Relaxed structures from a DFT study of Al at the coincidence interface of Rh(111) with O-terminated α-quartz SiO2(0001)

They can include metastable forms and reference structures, such as a clean host or a free molecule. Learned potentials proposed many of the starting structures, and made any amorphous part.

A slab (O48Rh91Si20, net moment 3.8 μB), relaxed in r2SCAN with the first 25 atoms held:
159
Lattice="9.4058 2.3273 0 -6.7184 6.982 0 0 0 39.36" pbc="T T F"
Si 6.759 2.8 15.211
Si -1.369 5.138 15.159
Si 3.538 5.823 15.162
Si 2.086 1.313 15.308
O 3.373 4.377 15.846
O -1.417 3.805 16.044
O 6.399 4.162 15.973
O -1.534 6.417 16.189
O -4.511 6.906 16.183
O 1.36 2.375 16.344
O -0.165 8.589 16.314
O 3.611 6.901 16.414
Rh -2.983 6.443 17.659
Rh 3.714 4.147 17.835
Rh -0.254 1.803 17.93
Rh 5.121 1.808 17.916
Rh 1.062 4.144 17.946
Rh 6.403 4.155 17.924
Rh -0.327 6.392 17.92
Rh 5.032 6.444 17.935
Rh -5.687 6.505 17.918
Rh 1.053 8.769 17.938
Rh 2.431 1.874 18.037
Rh -1.655 4.065 17.965
Rh 2.333 6.461 17.959
O -1.011 1.527 6.527
O 3.757 2.572 6.522
O -4.146 4.894 6.539
O 0.38 6.108 6.498
O 3.195 3.742 7.472
O -4.703 6.043 7.516
O -0.066 7.27 7.52
O -1.52 2.648 7.564
Si 0.857 6.037 8.043
Si -0.594 1.416 8.087
Si 4.124 2.562 8.098
Si -3.803 4.828 8.119
O 2.366 6.279 8.492
O 0.894 1.687 8.587
O 5.582 2.909 8.636
O -2.354 5.138 8.697
O 3.454 1.51 9.121
O 8.154 2.643 9.066
O 0.227 5.004 9.105
O 4.895 6.104 9.115
Si 1.969 1.364 9.742
Si 6.689 2.546 9.748
Si 3.393 5.96 9.692
Si -1.221 4.815 9.792
O 3.215 4.479 10.315
O -4.935 6.85 10.318
O -0.27 8.048 10.334
O -1.296 3.298 10.352
O 3.126 7.01 10.893
O 1.786 2.4 10.976
O 6.605 3.58 10.986
O -1.407 5.823 11.043
Si -5.677 6.043 11.511
Si -2.099 2.58 11.569
Si 2.478 3.737 11.56
Si -0.884 7.245 11.599
O -3.244 3.577 12.082
O 1.357 4.684 12.221
O 2.532 9.229 12.165
O -2.123 8.009 12.301
O 3.555 3.382 12.708
O -4.617 5.715 12.672
O 0.302 7.035 12.677
O -1.088 2.246 12.791
Si -3.704 4.545 13.283
Si -0.313 0.957 13.398
Si 4.353 2.175 13.425
Si 1.046 5.783 13.368
O 5.796 2.666 13.923
O 1.147 1.295 13.987
O -2.453 5.268 13.986
O 2.384 6.27 14.119
O 4.922 5.985 14.36
O 0.096 5.159 14.495
O 8.266 2.673 14.641
O 3.553 1.64 14.726
Rh 5.075 3.373 20.044
Rh 7.77 3.384 20.047
Rh 1.03 5.691 20.043
Rh 1.055 1.027 20.118
Rh 3.757 1.039 20.055
Rh -3.014 3.374 20.059
Rh -0.312 3.373 20.116
Rh 2.403 3.378 20.122
Rh -4.314 5.702 20.071
Rh -1.671 5.695 20.062
Rh 3.727 5.69 20.123
Rh -0.295 8.009 20.128
Rh 2.404 8.039 20.06
Rh -1.639 2.572 22.277
Rh 1.047 2.578 22.29
Rh 3.739 2.574 22.259
Rh 6.426 2.575 22.283
Rh 9.106 2.57 22.258
Rh -2.988 4.915 22.253
Rh -0.308 4.899 22.289
Rh 2.388 4.909 22.283
Rh 5.078 4.901 22.267
Rh -4.326 7.229 22.268
Rh -1.629 7.231 22.293
Rh 1.043 7.223 22.275
Rh 3.733 7.227 22.298
Rh -0.296 1.8 24.472
Rh 2.394 1.798 24.476
Rh 5.076 1.799 24.478
Rh -1.648 4.126 24.471
Rh 1.043 4.13 24.478
Rh 3.735 4.122 24.467
Rh 6.42 4.128 24.468
Rh -5.671 6.456 24.473
Rh -2.986 6.453 24.471
Rh -0.298 6.453 24.483
Rh 2.392 6.458 24.477
Rh 5.078 6.453 24.475
Rh 1.046 8.786 24.474
Rh 1.047 1.031 26.675
Rh 3.736 1.024 26.675
Rh -2.983 3.357 26.67
Rh -0.297 3.353 26.686
Rh 2.39 3.357 26.677
Rh 5.075 3.354 26.674
Rh 7.764 3.352 26.678
Rh -4.331 5.68 26.68
Rh -1.636 5.682 26.68
Rh 1.047 5.684 26.676
Rh 3.735 5.681 26.686
Rh -0.296 8.01 26.693
Rh 2.391 8.011 26.676
Rh -1.643 2.579 28.857
Rh 1.05 2.579 28.857
Rh 3.735 2.577 28.856
Rh 6.421 2.582 28.862
Rh 9.11 2.58 28.852
Rh -2.984 4.906 28.855
Rh -0.296 4.906 28.86
Rh 2.391 4.906 28.857
Rh 5.081 4.905 28.857
Rh -4.326 7.234 28.856
Rh -1.642 7.232 28.861
Rh 1.049 7.233 28.859
Rh 3.735 7.234 28.861
Rh -0.296 1.803 31.009
Rh 2.388 1.805 31.009
Rh 5.077 1.804 31.011
Rh -1.643 4.132 31.011
Rh 1.047 4.132 31.01
Rh 3.733 4.129 31.011
Rh 6.421 4.132 31.012
Rh -5.674 6.457 31.009
Rh -2.983 6.459 31.01
Rh -0.298 6.457 31.012
Rh 2.388 6.459 31.012
Rh 5.076 6.458 31.012
Rh 1.047 8.787 31.011

A slab (O48Rh91Si20, net moment 3.8 μB), relaxed in r2SCAN with the first 25 atoms held:
159
Lattice="9.4058 2.3273 0 -6.7184 6.982 0 0 0 39.36" pbc="T T F"
Si 6.759 2.8 15.211
Si -1.369 5.138 15.159
Si 3.538 5.823 15.162
Si 2.086 1.313 15.308
O 3.373 4.377 15.846
O -1.417 3.805 16.044
O 6.399 4.162 15.973
O -1.534 6.417 16.189
O -4.511 6.906 16.183
O 1.36 2.375 16.344
O -0.165 8.589 16.314
O 3.611 6.901 16.414
Rh -2.983 6.443 17.659
Rh 3.714 4.147 17.835
Rh -0.254 1.803 17.93
Rh 5.121 1.808 17.916
Rh 1.062 4.144 17.946
Rh 6.403 4.155 17.924
Rh -0.327 6.392 17.92
Rh 5.032 6.444 17.935
Rh -5.687 6.505 17.918
Rh 1.053 8.769 17.938
Rh 2.431 1.874 18.037
Rh -1.655 4.065 17.965
Rh 2.333 6.461 17.959
O -1.007 1.522 6.525
O 3.76 2.567 6.522
O -4.148 4.895 6.54
O 0.379 6.107 6.5
O 3.198 3.74 7.469
O -4.701 6.044 7.519
O -0.066 7.269 7.523
O -1.518 2.644 7.56
Si 0.858 6.035 8.043
Si -0.591 1.414 8.086
Si 4.126 2.56 8.098
Si -3.802 4.829 8.12
O 2.368 6.277 8.491
O 0.896 1.687 8.586
O 5.584 2.907 8.636
O -2.351 5.136 8.696
O 3.456 1.51 9.122
O 8.156 2.642 9.066
O 0.23 5.002 9.106
O 4.897 6.104 9.116
Si 1.97 1.363 9.743
Si 6.691 2.544 9.748
Si 3.394 5.959 9.691
Si -1.22 4.814 9.791
O 3.217 4.478 10.315
O -4.936 6.85 10.319
O -0.268 8.047 10.334
O -1.295 3.297 10.352
O 3.126 7.009 10.893
O 1.786 2.4 10.976
O 6.607 3.579 10.986
O -1.406 5.822 11.043
Si -5.677 6.042 11.511
Si -2.098 2.58 11.568
Si 2.478 3.737 11.56
Si -0.884 7.244 11.599
O -3.244 3.575 12.082
O 1.358 4.684 12.22
O 2.532 9.228 12.166
O -2.123 8.009 12.3
O 3.555 3.381 12.708
O -4.617 5.714 12.672
O 0.301 7.034 12.678
O -1.087 2.245 12.791
Si -3.703 4.544 13.283
Si -0.313 0.957 13.398
Si 4.353 2.175 13.425
Si 1.047 5.782 13.368
O 5.796 2.665 13.923
O 1.147 1.295 13.987
O -2.452 5.267 13.986
O 2.384 6.27 14.119
O 4.922 5.985 14.36
O 0.096 5.159 14.496
O 8.266 2.673 14.641
O 3.553 1.639 14.726
Rh 5.075 3.373 20.044
Rh 7.77 3.384 20.047
Rh 1.031 5.691 20.043
Rh 1.056 1.027 20.118
Rh 3.757 1.039 20.054
Rh -3.014 3.374 20.059
Rh -0.312 3.373 20.116
Rh 2.403 3.378 20.122
Rh -4.314 5.701 20.071
Rh -1.671 5.695 20.062
Rh 3.727 5.689 20.123
Rh -0.295 8.009 20.128
Rh 2.404 8.039 20.059
Rh -1.639 2.572 22.277
Rh 1.047 2.578 22.289
Rh 3.739 2.574 22.259
Rh 6.426 2.575 22.283
Rh 9.106 2.57 22.258
Rh -2.988 4.915 22.253
Rh -0.308 4.899 22.288
Rh 2.388 4.909 22.283
Rh 5.078 4.9 22.267
Rh -4.326 7.229 22.268
Rh -1.629 7.231 22.293
Rh 1.043 7.223 22.275
Rh 3.733 7.227 22.298
Rh -0.296 1.8 24.472
Rh 2.394 1.798 24.476
Rh 5.076 1.8 24.478
Rh -1.648 4.127 24.471
Rh 1.043 4.13 24.477
Rh 3.735 4.122 24.467
Rh 6.42 4.128 24.468
Rh -5.671 6.456 24.474
Rh -2.986 6.453 24.471
Rh -0.298 6.453 24.483
Rh 2.392 6.458 24.477
Rh 5.078 6.453 24.475
Rh 1.046 8.787 24.474
Rh 1.046 1.031 26.675
Rh 3.736 1.025 26.675
Rh -2.983 3.358 26.67
Rh -0.297 3.354 26.686
Rh 2.39 3.358 26.677
Rh 5.075 3.355 26.674
Rh 7.764 3.352 26.678
Rh -4.331 5.68 26.681
Rh -1.636 5.682 26.679
Rh 1.047 5.685 26.676
Rh 3.735 5.682 26.686
Rh -0.296 8.011 26.692
Rh 2.392 8.012 26.676
Rh -1.643 2.58 28.857
Rh 1.049 2.58 28.858
Rh 3.735 2.578 28.855
Rh 6.422 2.583 28.861
Rh 9.111 2.581 28.853
Rh -2.984 4.906 28.854
Rh -0.296 4.907 28.86
Rh 2.391 4.907 28.857
Rh 5.081 4.905 28.857
Rh -4.327 7.235 28.855
Rh -1.642 7.233 28.859
Rh 1.05 7.234 28.858
Rh 3.735 7.235 28.862
Rh -0.296 1.804 31.009
Rh 2.388 1.806 31.009
Rh 5.078 1.804 31.011
Rh -1.644 4.133 31.011
Rh 1.047 4.133 31.01
Rh 3.733 4.13 31.011
Rh 6.421 4.132 31.012
Rh -5.674 6.458 31.01
Rh -2.983 6.46 31.01
Rh -0.298 6.457 31.012
Rh 2.388 6.46 31.012
Rh 5.077 6.459 31.012
Rh 1.047 8.788 31.011

A slab (O48Rh91Si20, net moment 3.5 μB), relaxed in r2SCAN with the first 25 atoms held:
159
Lattice="9.4058 2.3273 0 -6.7184 6.982 0 0 0 39.36" pbc="T T F"
Si 6.759 2.8 15.211
Si -1.369 5.138 15.159
Si 3.538 5.823 15.162
Si 2.086 1.313 15.308
O 3.373 4.377 15.846
O -1.417 3.805 16.044
O 6.399 4.162 15.973
O -1.534 6.417 16.189
O -4.511 6.906 16.183
O 1.36 2.375 16.344
O -0.165 8.589 16.314
O 3.611 6.901 16.414
Rh -2.983 6.443 17.659
Rh 3.714 4.147 17.835
Rh -0.254 1.803 17.93
Rh 5.121 1.808 17.916
Rh 1.062 4.144 17.946
Rh 6.403 4.155 17.924
Rh -0.327 6.392 17.92
Rh 5.032 6.444 17.935
Rh -5.687 6.505 17.918
Rh 1.053 8.769 17.938
Rh 2.431 1.874 18.037
Rh -1.655 4.065 17.965
Rh 2.333 6.461 17.959
O -1.01 1.523 6.525
O 3.761 2.567 6.52
O -4.142 4.891 6.54
O 0.379 6.109 6.502
O 3.197 3.738 7.467
O -4.697 6.042 7.516
O -0.064 7.27 7.527
O -1.52 2.644 7.561
Si 0.861 6.036 8.045
Si -0.594 1.413 8.086
Si 4.124 2.559 8.098
Si -3.798 4.827 8.12
O 2.371 6.276 8.491
O 0.894 1.686 8.586
O 5.582 2.908 8.637
O -2.348 5.136 8.697
O 3.454 1.509 9.121
O 8.154 2.64 9.065
O 0.233 5.002 9.109
O 4.9 6.104 9.118
Si 1.968 1.363 9.742
Si 6.689 2.544 9.748
Si 3.396 5.959 9.692
Si -1.217 4.814 9.793
O 3.218 4.477 10.315
O -4.936 6.85 10.318
O -0.27 8.047 10.335
O -1.293 3.297 10.353
O 3.127 7.009 10.893
O 1.786 2.4 10.975
O 6.607 3.579 10.986
O -1.406 5.822 11.044
Si -5.677 6.042 11.511
Si -2.097 2.579 11.569
Si 2.479 3.736 11.56
Si -0.884 7.244 11.6
O -3.243 3.575 12.082
O 1.358 4.684 12.22
O 2.532 9.227 12.166
O -2.123 8.007 12.302
O 3.555 3.38 12.708
O -4.617 5.714 12.672
O 0.302 7.034 12.678
O -1.087 2.245 12.792
Si -3.703 4.544 13.283
Si -0.312 0.956 13.398
Si 4.353 2.175 13.426
Si 1.047 5.782 13.368
O 5.796 2.666 13.923
O 1.147 1.294 13.987
O -2.452 5.267 13.986
O 2.384 6.27 14.119
O 4.922 5.985 14.36
O 0.096 5.159 14.496
O 8.267 2.673 14.642
O 3.553 1.639 14.727
Rh 5.074 3.374 20.046
Rh 7.771 3.383 20.047
Rh 1.031 5.692 20.044
Rh 1.056 1.028 20.119
Rh 3.757 1.04 20.054
Rh -3.013 3.375 20.057
Rh -0.313 3.374 20.117
Rh 2.404 3.379 20.12
Rh -4.315 5.7 20.073
Rh -1.672 5.696 20.062
Rh 3.727 5.69 20.127
Rh -0.295 8.009 20.129
Rh 2.403 8.039 20.057
Rh -1.639 2.572 22.275
Rh 1.047 2.578 22.287
Rh 3.736 2.573 22.259
Rh 6.424 2.577 22.283
Rh 9.105 2.571 22.256
Rh -2.986 4.914 22.253
Rh -0.307 4.901 22.288
Rh 2.389 4.911 22.287
Rh 5.076 4.901 22.271
Rh -4.327 7.227 22.268
Rh -1.629 7.232 22.292
Rh 1.044 7.227 22.275
Rh 3.734 7.226 22.302
Rh -0.297 1.802 24.476
Rh 2.395 1.797 24.475
Rh 5.077 1.798 24.478
Rh -1.647 4.13 24.471
Rh 1.042 4.131 24.472
Rh 3.729 4.119 24.473
Rh 6.419 4.129 24.464
Rh -5.671 6.457 24.468
Rh -2.984 6.456 24.47
Rh -0.299 6.453 24.483
Rh 2.393 6.465 24.484
Rh 5.083 6.451 24.482
Rh 1.044 8.787 24.474
Rh 1.036 1.034 26.669
Rh 3.73 1.028 26.676
Rh -0.294 3.345 26.681
Rh -2.983 3.352 26.661
Rh 2.385 3.362 26.665
Rh 5.076 3.353 26.673
Rh 7.77 3.36 26.672
Rh -4.33 5.683 26.678
Rh -1.635 5.678 26.682
Rh 1.045 5.686 26.675
Rh 3.736 5.682 26.695
Rh -0.292 8.016 26.694
Rh 2.396 8.014 26.666
Rh 3.732 2.574 28.848
Rh -2.98 4.907 28.846
Rh 2.388 4.901 28.838
Rh 5.088 4.906 28.841
Rh 3.732 7.24 28.844
Rh -1.606 2.574 28.9
Rh 1.026 2.552 28.898
Rh 6.432 2.592 28.859
Rh 9.097 2.614 28.893
Rh -0.296 4.892 28.858
Rh -4.34 7.241 28.853
Rh -1.642 7.234 28.87
Rh 1.046 7.237 28.851
Rh 2.403 1.795 30.988
Rh 5.071 1.914 31.038
Rh 1.071 4.13 30.98
Rh 3.735 4.139 31.004
Rh -1.642 4.153 30.989
Rh 6.412 4.154 30.984
Rh -5.688 6.439 30.98
Rh -3.077 6.399 31.035
Rh -0.199 6.41 31.041
Rh 2.396 6.455 31.004
Rh 5.069 6.455 31.005
Rh 1.031 8.78 30.988
Rh -1.645 7.234 32.841

A slab (O48Rh91Si20, net moment 6.3 μB), relaxed in r2SCAN with the first 25 atoms held:
159
Lattice="9.4058 2.3273 0 -6.7184 6.982 0 0 0 39.36" pbc="T T F"
Si 6.759 2.8 15.211
Si -1.369 5.138 15.159
Si 3.538 5.823 15.162
Si 2.086 1.313 15.308
O 3.373 4.377 15.846
O -1.417 3.805 16.044
O 6.399 4.162 15.973
O -1.534 6.417 16.189
O -4.511 6.906 16.183
O 1.36 2.375 16.344
O -0.165 8.589 16.314
O 3.611 6.901 16.414
Rh -2.983 6.443 17.659
Rh 3.714 4.147 17.835
Rh -0.254 1.803 17.93
Rh 5.121 1.808 17.916
Rh 1.062 4.144 17.946
Rh 6.403 4.155 17.924
Rh -0.327 6.392 17.92
Rh 5.032 6.444 17.935
Rh -5.687 6.505 17.918
Rh 1.053 8.769 17.938
Rh 2.431 1.874 18.037
Rh -1.655 4.065 17.965
Rh 2.333 6.461 17.959
O -1.008 1.521 6.525
O 3.759 2.573 6.524
O -4.143 4.891 6.541
O 0.382 6.107 6.502
O 3.196 3.743 7.473
O -4.696 6.042 7.517
O -0.063 7.268 7.526
O -1.518 2.643 7.56
Si 0.862 6.035 8.045
Si -0.592 1.413 8.086
Si 4.125 2.563 8.101
Si -3.797 4.828 8.12
O 2.372 6.278 8.492
O 0.895 1.685 8.586
O 5.583 2.909 8.638
O -2.347 5.135 8.696
O 3.455 1.51 9.122
O 8.155 2.641 9.066
O 0.234 5.002 9.108
O 4.901 6.105 9.119
Si 1.969 1.363 9.743
Si 6.69 2.545 9.749
Si 3.397 5.96 9.693
Si -1.216 4.814 9.792
O 3.219 4.478 10.316
O -4.935 6.851 10.319
O -0.27 8.048 10.335
O -1.293 3.297 10.353
O 3.127 7.01 10.894
O 1.786 2.401 10.975
O 6.608 3.58 10.987
O -1.405 5.822 11.043
Si -5.677 6.042 11.512
Si -2.097 2.58 11.569
Si 2.479 3.737 11.56
Si -0.884 7.244 11.599
O -3.243 3.576 12.082
O 1.358 4.685 12.22
O 2.533 9.228 12.166
O -2.123 8.008 12.301
O 3.555 3.381 12.709
O -4.617 5.715 12.673
O 0.302 7.035 12.679
O -1.087 2.246 12.792
Si -3.703 4.544 13.283
Si -0.313 0.957 13.398
Si 4.353 2.174 13.426
Si 1.047 5.783 13.368
O 5.796 2.665 13.923
O 1.147 1.295 13.987
O -2.452 5.267 13.986
O 2.384 6.27 14.119
O 4.922 5.985 14.36
O 0.096 5.159 14.495
O 8.267 2.673 14.641
O 3.553 1.639 14.727
Rh 5.075 3.372 20.044
Rh 7.77 3.383 20.048
Rh 1.03 5.692 20.042
Rh 1.056 1.027 20.12
Rh 3.757 1.038 20.052
Rh -3.014 3.372 20.057
Rh -0.313 3.374 20.118
Rh 2.403 3.378 20.121
Rh -4.313 5.701 20.072
Rh -1.671 5.694 20.065
Rh 3.726 5.689 20.122
Rh -0.296 8.007 20.129
Rh 2.403 8.037 20.059
Rh -1.641 2.573 22.276
Rh 1.046 2.577 22.288
Rh 3.738 2.573 22.257
Rh 6.425 2.575 22.282
Rh 9.105 2.57 22.256
Rh -2.988 4.917 22.258
Rh -0.31 4.898 22.295
Rh 2.388 4.909 22.28
Rh 5.077 4.901 22.263
Rh -4.326 7.229 22.269
Rh -1.628 7.229 22.299
Rh 1.042 7.222 22.275
Rh 3.732 7.228 22.294
Rh -0.295 1.8 24.47
Rh 2.397 1.799 24.474
Rh 5.077 1.799 24.476
Rh -1.655 4.127 24.481
Rh 1.045 4.13 24.472
Rh 3.735 4.122 24.469
Rh 6.417 4.128 24.463
Rh -0.293 6.45 24.494
Rh -5.671 6.453 24.47
Rh -2.984 6.461 24.481
Rh 2.393 6.456 24.473
Rh 5.076 6.454 24.47
Rh 1.044 8.784 24.473
Rh 1.043 1.031 26.664
Rh 3.732 1.024 26.676
Rh -2.983 3.35 26.658
Rh -0.293 3.35 26.678
Rh 2.386 3.365 26.667
Rh 5.072 3.354 26.669
Rh 7.766 3.357 26.666
Rh -4.331 5.677 26.679
Rh -1.636 5.679 26.696
Rh 1.046 5.686 26.673
Rh 3.736 5.675 26.684
Rh -0.294 8.015 26.697
Rh 2.396 8.012 26.665
Rh -1.643 2.587 28.847
Rh 9.102 2.578 28.844
Rh -2.985 4.9 28.848
Rh -4.321 7.232 28.847
Rh 1.067 2.582 28.854
Rh 3.725 2.607 28.885
Rh 6.404 2.585 28.854
Rh -0.293 4.911 28.857
Rh 2.419 4.894 28.887
Rh 5.052 4.881 28.883
Rh -1.647 7.238 28.877
Rh 1.044 7.231 28.852
Rh 3.735 7.218 28.85
Rh -0.304 1.803 31.007
Rh 2.381 1.797 30.987
Rh 5.05 1.94 31
Rh -1.635 4.121 31.015
Rh 1.035 4.123 30.983
Rh 6.439 4.128 30.984
Rh -3.082 6.385 31.043
Rh -0.208 6.42 31.045
Rh 5.076 6.434 30.982
Rh -5.68 6.465 31.009
Rh 2.401 6.481 30.983
Rh 1.052 8.782 31.012
Rh -1.678 7.293 32.829

A slab (O48Rh91Si20, net moment 6.9 μB), relaxed in r2SCAN with the first 25 atoms held:
159
Lattice="9.4058 2.3273 0 -6.7184 6.982 0 0 0 39.36" pbc="T T F"
Si 6.759 2.8 15.211
Si -1.369 5.138 15.159
Si 3.538 5.823 15.162
Si 2.086 1.313 15.308
O 3.373 4.377 15.846
O -1.417 3.805 16.044
O 6.399 4.162 15.973
O -1.534 6.417 16.189
O -4.511 6.906 16.183
O 1.36 2.375 16.344
O -0.165 8.589 16.314
O 3.611 6.901 16.414
Rh -2.983 6.443 17.659
Rh 3.714 4.147 17.835
Rh -0.254 1.803 17.93
Rh 5.121 1.808 17.916
Rh 1.062 4.144 17.946
Rh 6.403 4.155 17.924
Rh -0.327 6.392 17.92
Rh 5.032 6.444 17.935
Rh -5.687 6.505 17.918
Rh 1.053 8.769 17.938
Rh 2.431 1.874 18.037
Rh -1.655 4.065 17.965
Rh 2.333 6.461 17.959
O -1.008 1.523 6.525
O 3.759 2.571 6.523
O -4.145 4.895 6.541
O 0.381 6.105 6.501
O 3.197 3.742 7.471
O -4.699 6.044 7.519
O -0.064 7.267 7.523
O -1.519 2.645 7.56
Si 0.86 6.034 8.044
Si -0.593 1.414 8.086
Si 4.124 2.563 8.1
Si -3.799 4.829 8.12
O 2.37 6.277 8.492
O 0.894 1.687 8.587
O 5.583 2.909 8.637
O -2.349 5.136 8.696
O 3.454 1.511 9.122
O 8.154 2.642 9.066
O 0.232 5.001 9.108
O 4.899 6.105 9.117
Si 1.969 1.364 9.743
Si 6.69 2.545 9.749
Si 3.396 5.96 9.692
Si -1.218 4.814 9.793
O 3.218 4.478 10.316
O -4.935 6.851 10.319
O -0.27 8.048 10.335
O -1.294 3.297 10.353
O 3.127 7.01 10.894
O 1.785 2.401 10.976
O 6.607 3.58 10.987
O -1.405 5.822 11.043
Si -5.677 6.043 11.511
Si -2.098 2.58 11.569
Si 2.479 3.737 11.56
Si -0.884 7.244 11.6
O -3.244 3.576 12.082
O 1.358 4.686 12.22
O 2.532 9.228 12.166
O -2.123 8.008 12.301
O 3.555 3.381 12.709
O -4.617 5.715 12.673
O 0.301 7.035 12.679
O -1.087 2.246 12.792
Si -3.703 4.545 13.283
Si -0.313 0.957 13.398
Si 4.353 2.175 13.426
Si 1.046 5.783 13.368
O 5.796 2.665 13.923
O 1.147 1.295 13.987
O -2.452 5.268 13.986
O 2.384 6.271 14.119
O 4.922 5.985 14.36
O 0.096 5.159 14.496
O 8.267 2.673 14.642
O 3.553 1.639 14.727
Rh 5.075 3.374 20.043
Rh 7.771 3.384 20.047
Rh 1.029 5.691 20.042
Rh 1.056 1.027 20.118
Rh 3.757 1.04 20.055
Rh -3.014 3.373 20.058
Rh -0.312 3.374 20.119
Rh 2.403 3.378 20.125
Rh -4.314 5.701 20.072
Rh -1.671 5.696 20.061
Rh 3.726 5.689 20.123
Rh -0.295 8.009 20.127
Rh 2.403 8.038 20.058
Rh -1.638 2.573 22.276
Rh 1.048 2.58 22.294
Rh 3.737 2.572 22.265
Rh 6.425 2.576 22.282
Rh 9.105 2.572 22.256
Rh -2.987 4.916 22.252
Rh -0.306 4.901 22.291
Rh 2.39 4.908 22.287
Rh 5.078 4.9 22.265
Rh -4.328 7.229 22.268
Rh -1.629 7.231 22.292
Rh 1.043 7.225 22.273
Rh 3.732 7.227 22.295
Rh -0.299 1.801 24.47
Rh 2.389 1.794 24.485
Rh 5.077 1.796 24.477
Rh -1.651 4.13 24.471
Rh 1.045 4.138 24.486
Rh 3.741 4.118 24.473
Rh 6.419 4.128 24.463
Rh -5.673 6.453 24.469
Rh -2.984 6.455 24.471
Rh -0.3 6.456 24.483
Rh 2.391 6.459 24.471
Rh 5.076 6.455 24.471
Rh 1.043 8.784 24.48
Rh 1.044 1.032 26.662
Rh 3.736 1.025 26.679
Rh -0.298 3.347 26.678
Rh -2.985 3.35 26.658
Rh 2.384 3.362 26.679
Rh 5.073 3.353 26.67
Rh 7.764 3.352 26.672
Rh -4.331 5.681 26.675
Rh -1.635 5.681 26.683
Rh 1.044 5.685 26.672
Rh 3.734 5.683 26.68
Rh -0.291 8.015 26.7
Rh 2.39 8.015 26.669
Rh -2.982 4.908 28.846
Rh 2.387 4.911 28.841
Rh 5.081 4.901 28.84
Rh -4.326 7.235 28.845
Rh 3.719 7.241 28.847
Rh -1.638 2.575 28.855
Rh 1.056 2.57 28.852
Rh 3.744 2.574 28.853
Rh 6.451 2.57 28.895
Rh 9.083 2.565 28.878
Rh -0.295 4.912 28.858
Rh -1.627 7.244 28.885
Rh 1.043 7.268 28.888
Rh -0.282 1.805 30.978
Rh 2.393 1.794 31.015
Rh 5.086 1.916 31.029
Rh -1.629 4.136 31.02
Rh 1.046 4.113 31.009
Rh 3.727 4.147 31.007
Rh 6.426 4.168 30.984
Rh -5.695 6.447 30.979
Rh -3.098 6.396 31.029
Rh -0.213 6.425 31.028
Rh 2.396 6.438 30.984
Rh 5.065 6.442 31.009
Rh -1.663 7.236 32.828
